Relaxed structures from a DFT study of antisite disorder in OsAl (Pm-3m); long-range order parameter 0.00, where 1 is ordered and 0 random

They can include metastable forms, forms that only their symmetry keeps from distorting, and reference structures, such as a clean host or a free molecule. Many lattices were held, and may come from another functional. Learned potentials proposed many of the starting structures, and made any amorphous part.

A periodic cell (106 Al and 106 Os atoms), relaxed in PBEsol with the lattice free:
212
Lattice="0.0265 -12.6613 6.0009 2.7754 -6.8808 -13.09 13.6138 3.2726 3.2851" pbc="T T T"
Al 4.218 -8.034 -11.419
Al 2.956 -10.28 -10.403
Al 5.662 -10.483 -10.186
Al 2.967 -13.03 -9.753
Al 2.825 -6.452 -9.604
Al 8.372 -6.476 -9.646
Os 11.012 -6.541 -9.617
Os 5.58 -6.513 -9.356
Os 4.148 -15.082 -8.703
Os 9.625 -8.643 -8.71
Al 4.271 -8.606 -8.599
Os 6.931 -8.634 -8.633
Os 12.304 -8.62 -8.6
Os 4.065 -11.171 -8.299
Os 9.588 -11.378 -8.165
Al 15.05 -4.964 -8.144
Al 12.32 -4.845 -8.056
Os 6.799 -11.291 -8.046
Os 9.67 -4.77 -7.902
Al 4.197 -4.93 -7.821
Al 7.107 -4.865 -7.773
Al 8.12 -13.366 -7.219
Os 2.763 -13.285 -7.151
Os 5.385 -13.317 -7.138
Os 8.26 -6.996 -7.064
Os 10.933 -7.03 -7.027
Al 13.633 -6.976 -7.038
Al 2.648 -6.942 -6.959
Al 5.564 -6.991 -6.808
Al 8.222 -16.195 -6.654
Al 5.457 -16.134 -6.658
Al 8.247 -9.608 -6.682
Os 2.77 -15.959 -6.592
Os 10.946 -9.627 -6.573
Al 13.63 -9.636 -6.613
Al 2.72 -9.616 -6.531
Os 5.41 -9.611 -6.417
Os 13.782 -3.253 -6.43
Al 11.102 -3.142 -6.385
Al 2.889 -3.169 -6.203
Os 8.197 -3.018 -6.248
Al 5.625 -3.331 -6.095
Os 6.875 -18.212 -5.657
Os 4.16 -18.171 -5.642
Al 12.328 -11.646 -5.566
Al 9.631 -11.659 -5.513
Os 12.41 -5.38 -5.478
Os 15.274 -5.398 -5.495
Al 4.087 -11.699 -5.433
Al 6.748 -11.742 -5.377
Os 14.949 -11.608 -5.403
Al 9.578 -5.368 -5.394
Al 1.46 -5.3 -5.331
Os 6.808 -14.367 -5.24
Os 14.959 -14.372 -5.205
Os 4.118 -5.442 -5.213
Al 12.307 -14.466 -5.017
Os 6.927 -5.548 -5.044
Al 9.401 -14.517 -4.929
Al 4.193 -14.353 -4.935
Al 6.899 -8.068 -4.871
Os 9.448 -8.085 -4.881
Al 12.061 -7.967 -4.889
Al 15.006 -7.966 -4.878
Os 15.154 -1.392 -4.779
Al 3.962 -8.007 -4.736
Os 12.319 -1.572 -4.615
Al 2.923 -16.505 -4.078
Al 5.618 -16.586 -3.961
Os 10.955 -16.521 -3.988
Os 13.688 -16.521 -4.043
Os 8.213 -16.574 -3.94
Os 11.049 -10.122 -3.853
Al 2.511 -10.171 -3.848
Al 13.593 -10.11 -3.807
Os 5.549 -9.955 -3.776
Al 8.069 -3.65 -3.785
Os 13.781 -3.632 -3.789
Al 8.257 -10 -3.737
Al 11.156 -3.745 -3.748
Os 2.672 -3.584 -3.634
Os 8.393 -12.534 -3.462
Os 5.452 -3.696 -3.532
Os 2.793 -12.796 -3.393
Al 13.84 -12.736 -3.403
Al 10.986 -12.642 -3.352
Os 5.532 -12.755 -3.26
Os 10.907 -6.26 -3.301
Al 13.558 -6.212 -3.249
Al 8.337 -6.42 -3.141
Os 2.441 -6.295 -3.09
Al 5.295 -6.326 -3.116
Al 15.147 -14.919 -2.585
Al 6.976 -14.763 -2.535
Os 12.368 -14.596 -2.519
Os 9.72 -14.792 -2.353
Os 4.172 -15.074 -2.32
Os 14.925 -8.427 -2.323
Al 1.223 -8.528 -2.178
Al 12.232 -8.487 -2.18
Os 3.844 -8.505 -2.118
Os 9.633 -8.429 -2.12
Al 12.286 -1.96 -2.093
Al 6.639 -8.466 -1.994
Os 4.069 -1.919 -1.966
Al 1.506 -1.863 -1.881
Al 6.696 -1.861 -1.88
Al 9.38 -1.859 -1.928
Al 4.086 -11.07 -1.787
Al 6.832 -11.146 -1.758
Os 1.408 -11.075 -1.713
Al 9.65 -10.986 -1.715
Al 15.085 -10.974 -1.723
Os 12.506 -11.273 -1.609
Os 14.984 -4.708 -1.601
Al 4.063 -4.563 -1.598
Al 9.577 -4.569 -1.576
Os 12.23 -4.468 -1.579
Al 1.242 -4.647 -1.512
Al 6.794 -4.604 -1.475
Al 5.378 -13.233 -0.737
Al 8.33 -13.161 -0.748
Os 2.803 -13.076 -0.723
Al 10.927 -6.639 -0.677
Al 13.68 -13.325 -0.637
Al 11.026 -13.143 -0.647
Os 13.515 -6.765 -0.603
Al 2.752 -6.665 -0.615
Os 5.385 -6.696 -0.561
Os 8.168 -6.691 -0.637
Al 13.675 -0.333 -0.304
Os 2.765 -0.179 -0.284
Os 8.14 -0.269 -0.25
Os 5.445 -0.179 -0.239
Al 10.794 -0.242 -0.189
Os 8.191 -9.418 -0.106
Os 13.562 -9.418 -0.079
Al 2.663 -9.502 -0.027
Al 10.94 -9.472 -0.034
Os 5.383 -9.427 0.024
Al 13.521 -3.137 0.13
Os 8.228 -2.987 0.115
Al 10.875 -3.077 0.203
Al 2.767 -2.969 0.193
Os 5.448 -2.924 0.177
Os 6.848 -11.554 0.791
Os 1.386 -11.542 0.908
Os 9.595 -11.538 0.904
Os 4.104 -11.572 0.975
Al 15.112 -11.451 1.059
Os 1.346 -5.353 1.091
Os 9.507 -5.193 1.091
Os 6.773 -5.072 1.054
Os 4.071 -5.026 1.052
Al 12.292 -11.609 1.189
Os 12.137 -5.183 1.184
Al 1.604 -14.092 1.337
Os 4.213 -14.208 1.439
Al 6.822 -14.107 1.409
Al 9.665 -14.125 1.427
Al 6.866 -7.766 1.379
Os 6.882 1.423 1.369
Os 9.552 1.431 1.407
Al 9.489 -7.783 1.522
Al 4.109 -7.733 1.541
Al 12.263 1.303 1.493
Al 12.435 -7.768 1.648
Os 12.284 -1.333 1.576
Al 1.373 -7.798 1.673
Os 6.88 -1.365 1.782
Os 9.509 -1.293 1.815
Al 4.175 -1.237 1.84
Al 5.48 -9.975 2.573
Os 8.159 -9.873 2.551
Os 13.67 -9.891 2.566
Os 2.726 -9.829 2.611
Al 10.827 -9.933 2.665
Os 8.151 -3.528 2.788
Al 13.486 -3.534 2.752
Os 5.48 -3.389 2.82
Al 10.788 -3.417 2.829
Os 13.613 3.024 2.886
Os 8.143 -12.488 2.975
Os 2.739 -12.435 3.05
Os 5.418 -12.469 3.065
Os 13.793 -12.61 3.225
Os 8.138 -6.157 3.157
Al 5.477 -5.938 3.194
Os 10.893 -12.583 3.287
Os 2.878 -6.162 3.283
Al 10.91 -6.072 3.314
Os 13.601 -6.099 3.32
Os 10.908 0.297 3.422
Os 13.753 0.299 3.455
Al 6.904 -8.268 4.206
Os 9.605 -8.231 4.221
Al 12.285 -1.702 4.231
Al 3.993 -8.233 4.26
Os 12.2 -8.295 4.353
Al 12.333 -10.901 4.593
Os 6.83 -10.889 4.706
Os 1.396 -10.812 4.772
Os 4.098 -10.806 4.751
Al 9.374 -10.822 4.758
Os 9.521 -4.503 4.893
Os 12.321 -4.185 4.898
Al 8.228 -6.536 5.797
Al 11.018 -6.361 5.907
Al 13.63 -6.47 5.953
Al 10.793 -9.137 6.413
Al 13.678 -9.101 6.383
Os 8.087 -8.989 6.428

A periodic cell (106 Al and 106 Os atoms), relaxed in PBEsol with the lattice free:
212
Lattice="-2.7772 5.8282 -12.6671 2.8736 -12.9998 -7.0282 -13.9313 -3.1061 -0.0873" pbc="T T T"
Os 0.065 -6.934 -19.337
Os -12.477 -8.277 -17.905
Os -9.783 -8.193 -17.779
Os -6.68 -5.616 -17.774
Os -4.036 -5.581 -17.785
Al -1.326 -5.279 -17.712
Al -6.968 -8.282 -17.598
Al -11.13 -10.228 -16.883
Os -8.504 -10.281 -16.809
Os -2.643 -7.476 -16.699
Os 0.121 -7.293 -16.673
Al -10.911 -4.003 -16.599
Os -8.192 -3.95 -16.432
Os -5.469 -3.825 -16.422
Al -13.937 -6.596 -16.337
Os -8.404 -6.635 -16.054
Os -11.166 -6.542 -16.012
Os -2.825 -3.752 -15.99
Al -5.314 -6.765 -15.854
Al -12.509 -8.688 -15.279
Os -9.767 -8.724 -15.074
Os -6.848 -8.829 -15.034
Os -1.19 -5.606 -15.029
Os -3.736 0.642 -14.96
Os -12.394 -2.279 -14.863
Os -9.603 -2.321 -14.896
Al -1.577 -1.688 -14.83
Os -1.283 -8.386 -14.655
Os -14.993 -2.316 -14.684
Al -12.522 -11.412 -14.649
Al -9.844 -11.368 -14.636
Os -4 -8.647 -14.602
Al -6.927 -2.391 -14.618
Al -9.69 -4.981 -14.494
Al -12.444 -4.912 -14.458
Al -6.982 -5.039 -14.345
Os -4.362 -2.136 -14.28
Os -4.551 -4.845 -14.147
Os -9.815 1.447 -14.108
Al -7.363 1.588 -13.87
Os -2.444 -10.648 -13.66
Al -5.198 -10.627 -13.474
Al -8.202 -7.189 -13.518
Al -11.14 -7.065 -13.476
Al -13.819 -7.084 -13.439
Os -2.328 -3.792 -13.426
Al -2.775 -6.668 -13.316
Os -5.479 -7.08 -13.19
Al -11.191 -0.637 -13.213
Al -8.588 -0.618 -13.204
Os -11.136 -9.707 -13.066
Os -5.233 2.278 -13.073
Os -2.663 2.303 -13.129
Al -8.366 -9.753 -13.018
Os -13.799 -0.487 -13.029
Al 0.149 -6.675 -12.863
Os -11.112 -3.27 -12.863
Al -5.51 -0.362 -12.866
Al -2.802 -0.292 -12.753
Al -8.827 3.422 -12.769
Al -13.699 -3.178 -12.689
Al -8.567 -3.21 -12.707
Os -14.012 3.006 -12.487
Os -6.118 -3.385 -12.37
Os -11.256 3.128 -12.41
Al -3.7 -9.037 -12.095
Os -9.725 -11.769 -11.993
Os -1.182 -8.779 -12.012
Os -12.434 -11.786 -11.926
Os -7.008 -11.652 -11.945
Os -12.532 -5.364 -11.93
Al -9.838 -5.298 -11.796
Al -3.843 -2.554 -11.773
Al -1.138 -2.287 -11.736
Os -3.984 -11.793 -11.597
Os -1.208 -11.383 -11.491
Os -3.815 -5.15 -11.477
Al -9.816 1.168 -11.451
Os -12.554 -8.03 -11.43
Al -15.407 0.925 -11.432
Al -12.615 1.109 -11.42
Os -6.767 3.905 -11.416
Al -9.971 -8.167 -11.332
Os -7.367 -8.086 -11.292
Os -4.118 3.907 -11.348
Al -1.244 -4.923 -11.23
Al -6.5 -5.533 -11.142
Os -9.899 -1.523 -11.13
Al -12.467 -1.551 -11.038
Al -7.341 -1.547 -10.969
Al -6.679 1.342 -11.016
Al -1.432 1.374 -10.957
Os -4.027 1.257 -10.943
Os -4.955 -7.584 -10.576
Al -2.471 -7.17 -10.542
Al -5.583 -10.087 -10.397
Os -11.159 -10.135 -10.324
Al -8.486 -10.145 -10.326
Os -8.411 -3.694 -10.202
Os -11.178 -3.63 -10.204
Os 0.018 -7.06 -10.121
Os -13.809 -3.623 -10.076
Os -2.557 -0.941 -10.142
Al -5.853 -12.769 -10.021
Al -11.171 -12.736 -9.882
Al -8.442 -12.716 -9.905
Os -2.615 -9.851 -9.897
Os 0.068 -9.75 -9.87
Os -8.622 -6.523 -9.898
Al -5.101 -0.824 -9.935
Al -11.259 -6.254 -9.839
Os -13.939 -6.282 -9.674
Os -5.476 -3.538 -9.734
Al -2.798 -3.451 -9.578
Os -8.523 0.19 -9.509
Os -11.323 0.089 -9.407
Al -8.051 2.896 -9.433
Os -5.353 2.875 -9.262
Os -2.654 2.964 -9.263
Al -13.988 -0.16 -9.148
Al -3.791 -11.85 -8.933
Al -4.23 -5.583 -8.915
Al -9.767 -14.895 -8.806
Os -1.182 -11.838 -8.843
Os 1.471 -11.823 -8.847
Al -12.53 -8.383 -8.825
Al -6.727 -8.133 -8.735
Al -9.775 -8.466 -8.579
Al -1.147 -5.347 -8.577
Os -9.748 -2.003 -8.595
Al -7.209 -4.938 -8.407
Os -12.574 -2.171 -8.381
Os -7.026 -1.935 -8.412
Al -1.399 -8.25 -8.293
Os -3.925 0.819 -8.294
Os -1.298 0.777 -8.293
Os -4.084 -8.1 -8.22
Os -9.853 -4.771 -8.163
Al -6.956 -11.087 -8.14
Os -9.701 -10.988 -8.139
Al 1.432 -8.075 -8.116
Al -6.557 0.64 -8.072
Al -12.515 -4.836 -8.024
Os -4.07 -1.847 -7.946
Al -1.383 -1.83 -7.851
Al -9.92 1.591 -7.94
Os -11.078 -13.167 -7.259
Os -8.233 -13.175 -7.308
Al -5.443 -13.179 -7.161
Os -2.701 -10.278 -7.22
Os 0.164 -10.211 -7.205
Os -8.341 -6.853 -7.135
Os -2.565 -4.008 -7.077
Al -5.403 -3.68 -6.986
Os -2.664 -12.939 -6.917
Al -11.006 -6.709 -6.869
Al 0.122 -12.883 -6.804
Al -5.635 -6.752 -6.784
Al -11.267 -0.45 -6.817
Al -2.889 -6.451 -6.685
Os 0.298 -4.007 -6.693
Os -8.604 -0.291 -6.684
Al -8.12 -9.367 -6.62
Al -8.433 -3.096 -6.62
Os -14 -0.497 -6.628
Al -2.713 2.562 -6.617
Al -5.21 -9.586 -6.457
Al -11.119 -3.159 -6.515
Al -11.126 -9.656 -6.411
Al -0.067 -6.449 -6.386
Al -13.875 -3.109 -6.25
Os -5.115 -0.304 -6.121
Al -2.594 -0.095 -6.118
Al -1.356 -8.824 -5.701
Al -9.485 -11.602 -5.619
Os -6.758 -11.454 -5.551
Os 1.164 -8.375 -5.437
Al -7.146 -5.248 -5.356
Os -12.417 -5.154 -5.31
Os -9.702 -4.951 -5.305
Al -3.738 -2.437 -5.328
Os -1.148 -2.151 -5.228
Os -4.499 -5.084 -5.041
Al -7.085 -1.393 -4.968
Os -6.876 -7.83 -4.879
Al -9.449 -7.681 -4.878
Al -1.542 -4.634 -4.825
Al -4.172 -7.705 -4.702
Al -9.919 -1.3 -4.72
Al -12.617 -8.126 -4.564
Al -12.701 -1.332 -4.62
Os -1.396 1.676 -4.471
Os -10.721 -9.857 -3.95
Al -0.844 -7.151 -3.89
Al -11.22 -3.375 -3.729
Os -13.813 -3.484 -3.597
Al -8.456 -3.416 -3.526
Os -2.56 -0.554 -3.506
Al -5.115 -0.531 -3.526
Al -5.48 -3.29 -3.391
Al -11.073 -6.08 -3.163
Al -5.903 -5.996 -3.156
Os -8.446 -6.039 -3.141
Os -2.725 -3.221 -3.069
Os 0.209 -3.03 -3.101
Al -3.2 -5.845 -2.96
Os -7.08 -1.558 -2.313
Os -9.979 -1.819 -2.117
Al -12.624 -4.518 -1.442
Al -9.722 -4.292 -1.407
Os -3.997 -1.564 -1.434
Os -1.313 -1.461 -1.42

A periodic cell (106 Al and 106 Os atoms), relaxed in PBEsol with the lattice free:
212
Lattice="0.2452 -6.3727 10.948 -10.1907 9.8018 5.4118 -12.7747 -8.995 -2.7002" pbc="T T T"
Al -10.859 -7.466 -1.307
Os -13.097 -8.348 -0.108
Os -12.502 -3.157 -0.015
Al -3.315 -2.745 0.035
Al -16.556 -5.328 0.095
Os -5.968 -3.18 0.074
Al -9.904 -2.57 0.089
Os -9.045 -6.234 0.216
Al -12.902 -5.795 0.159
Os -11.778 -10.228 1.24
Al -2.134 1.955 1.227
Al -11.072 -7.527 1.307
Al -14.242 -1.664 1.334
Os -1.227 -1.677 1.311
Al -7.773 -1.578 1.297
Al -4.776 1.556 1.302
Os -14.92 -6.987 1.351
Al -10.829 -4.704 1.408
Al -18.322 -3.752 1.399
Al -5.044 -1.113 1.397
Os -11.526 -0.995 1.437
Os -14.614 -4.24 1.484
Al -17.896 -0.967 1.464
Os -8.06 -4.191 1.576
Al -20.048 -2.059 2.599
Os -2.997 -0.081 2.597
Os -19.474 0.665 2.571
Al -13.245 -8.535 2.702
Al -6.405 -5.921 2.736
Os -16.716 -5.398 2.747
Os -3.425 -2.807 2.717
Os -9.467 0.034 2.685
Os -6.824 0.4 2.653
Al -13.278 0.54 2.682
Os -6.408 3.084 2.723
Al -9.664 -9.379 2.776
Al -9.066 -6.358 2.801
Os -12.821 -5.856 2.771
Al -6.01 -3.216 2.798
Os -12.549 -3.112 2.757
Os -16.336 -2.673 2.797
Os -9.877 -2.66 2.751
Os -12.925 3.2 2.775
Al -10.112 3.815 2.768
Al -15.894 0.114 2.93
Al -1.519 -1.605 3.949
Al -21.643 -0.27 3.949
Os -11.69 -10.255 4.019
Os -14.613 -4.249 4.046
Os -18.576 -3.591 4.037
Os -7.738 -1.65 4.015
Os -5.056 -1.134 4.043
Al -4.678 1.436 4.003
Al -11.117 1.67 4.018
Al -17.875 1.974 4.049
Os -12.012 5.329 4.008
Al -14.306 -10.666 4.11
Os -14.91 -6.943 4.103
Os -11.601 -1.004 4.085
Os -8.464 2.167 4.097
Os -15.049 2.292 4.077
Os -8.036 4.823 4.087
Al -14.57 4.943 4.09
Al -11.234 -7.477 4.222
Al -4.44 -4.897 4.181
Al -10.982 -4.776 4.161
Al -8.244 -4.219 4.163
Os -14.313 -1.521 4.159
Al -18.028 -1.032 4.15
Al -7.613 -8.167 4.29
Al -9.949 6.411 5.228
Os -9.161 -6.382 5.308
Al -16.717 -5.217 5.344
Al -9.484 -0.032 5.313
Al -12.518 -12.332 5.399
Al -9.897 -2.545 5.422
Os -2.996 -0.151 5.45
Al -6.866 0.365 5.351
Al -13.283 0.53 5.384
Al -16.64 4.004 5.438
Os -15.813 -9.117 5.525
Al -13.241 -8.648 5.541
Os -6.183 -3.268 5.492
Al -12.6 -3.061 5.49
Al -3.577 -2.815 5.544
Os -16.35 -2.585 5.523
Al -20.148 -2.029 5.545
Os -19.566 0.55 5.491
Os -12.923 3.102 5.472
Al -6.484 3.136 5.524
Os -10.17 3.776 5.507
Os -9.691 -9.176 5.559
Os -12.971 -5.943 5.613
Al -6.663 -5.846 5.599
Os -16.165 0.241 5.555
Os -11.727 -10.337 6.734
Al -14.973 2.199 6.73
Al -11.985 5.329 6.672
Al -4.948 -7.581 6.839
Al -14.638 -4.22 6.812
Os -8.432 -4.223 6.845
Os -1.757 -4.225 6.762
Al -18.422 -3.657 6.78
Os -7.847 -1.584 6.764
Al -14.298 -1.494 6.812
Os -5.145 -1.101 6.786
Al -11.157 1.701 6.751
Al -17.796 1.766 6.794
Os -8.502 1.884 6.786
Al -14.325 -10.751 6.896
Os -17.594 -7.392 6.859
Al -14.99 -7.022 6.916
Os -4.536 -5.048 6.876
Al -10.94 -4.816 6.901
Al -18.052 -1.036 6.893
Os -11.587 -0.892 6.865
Al -4.656 1.455 6.884
Al -8.205 4.627 6.861
Os -14.59 4.808 6.878
Os -7.573 -8.052 6.959
Os -11.293 -7.472 6.96
Al -9.687 -9.229 8.115
Al -2.568 -6.346 8.149
Al -19.177 -5.748 8.066
Al -9.484 -0.023 8.137
Al -12.892 3.256 8.149
Al -10.286 3.765 8.148
Al -10.027 6.474 8.12
Os -12.847 -14.912 8.152
Os -9.045 -12.375 8.198
Al -12.406 -12.293 8.167
Os -5.78 -9.547 8.244
Al -15.966 -9.108 8.161
Os -9.232 -6.399 8.185
Os -6.206 -3.127 8.161
Os -16.329 -2.642 8.164
Al -9.923 -2.628 8.246
Os -20.15 -2.083 8.189
Al -16.054 0.012 8.205
Al -6.786 0.37 8.157
Al -13.175 0.617 8.241
Os -6.474 3.078 8.203
Al -13.081 -5.792 8.318
Al -6.611 -5.746 8.268
Os -12.617 -3.166 8.267
Os -3.612 -2.831 8.256
Os -16.344 -5.389 8.444
Al -12.633 -9.077 8.479
Al -17.533 -7.413 9.439
Al -20.907 -4.134 9.446
Os -11.052 1.595 9.354
Os -12.02 5.329 9.392
Os -7.673 -7.996 9.53
Os -1.787 -4.354 9.482
Os -8.31 -4.23 9.537
Os -18.347 -3.752 9.517
Os -5.164 -1.131 9.549
Al -14.977 2.099 9.545
Al -8.549 2.25 9.473
Os -8.38 4.825 9.493
Os -10.662 -11.047 9.625
Os -14.305 -7.702 9.553
Al -4.949 -7.519 9.641
Os -4.442 -4.903 9.621
Os -7.855 -1.554 9.582
Al -14.293 -1.499 9.623
Os -18.056 -1.085 9.571
Al -11.641 -1.048 9.562
Al -7.829 -10.561 9.671
Al -11.364 -7.298 9.734
Os -14.69 -4.107 9.713
Al -10.917 -4.706 9.755
Al -14.471 -10.341 9.851
Al -10 6.497 10.74
Os -2.774 -6.517 10.846
Os -16.262 -2.43 10.839
Os -13.237 0.602 10.824
Os -9.23 -6.293 10.943
Al -15.742 -6.13 10.91
Al -19.237 -5.814 10.904
Al -6.697 -5.772 10.938
Os -6.201 -3.216 10.866
Os -10.073 -2.531 10.922
Os -20.092 -2.007 10.86
Al -9.563 -0.005 10.928
Os -15.987 0.201 10.856
Al -6.832 0.424 10.907
Al -12.913 3.331 10.922
Al -10.338 3.796 10.907
Os -16.292 -8.87 11.019
Os -13.094 -5.838 11.029
Os -3.435 -2.748 11.046
Al -12.653 -3.217 11.085
Al -17.659 -4.14 12.139
Os -18.011 -0.852 12.143
Os -11.258 1.706 12.148
Os -14.945 -4.177 12.332
Os -8.275 -4.246 12.328
Al -20.863 -4.145 12.279
Os -14.277 -1.502 12.34
Al -5.256 -1.236 12.287
Al -11.665 -0.985 12.31
Os -10.955 -4.681 12.424
Os -7.87 -1.654 12.371
Al -8.642 2.089 12.386
Os -6.757 0.609 13.518
Al -13.27 0.658 13.538
Os -9.503 0.071 13.587
Os -10.112 3.918 13.552
Os -16.4 -2.446 13.711
Os -11.2 1.811 14.886
Os -8.607 2.166 14.967
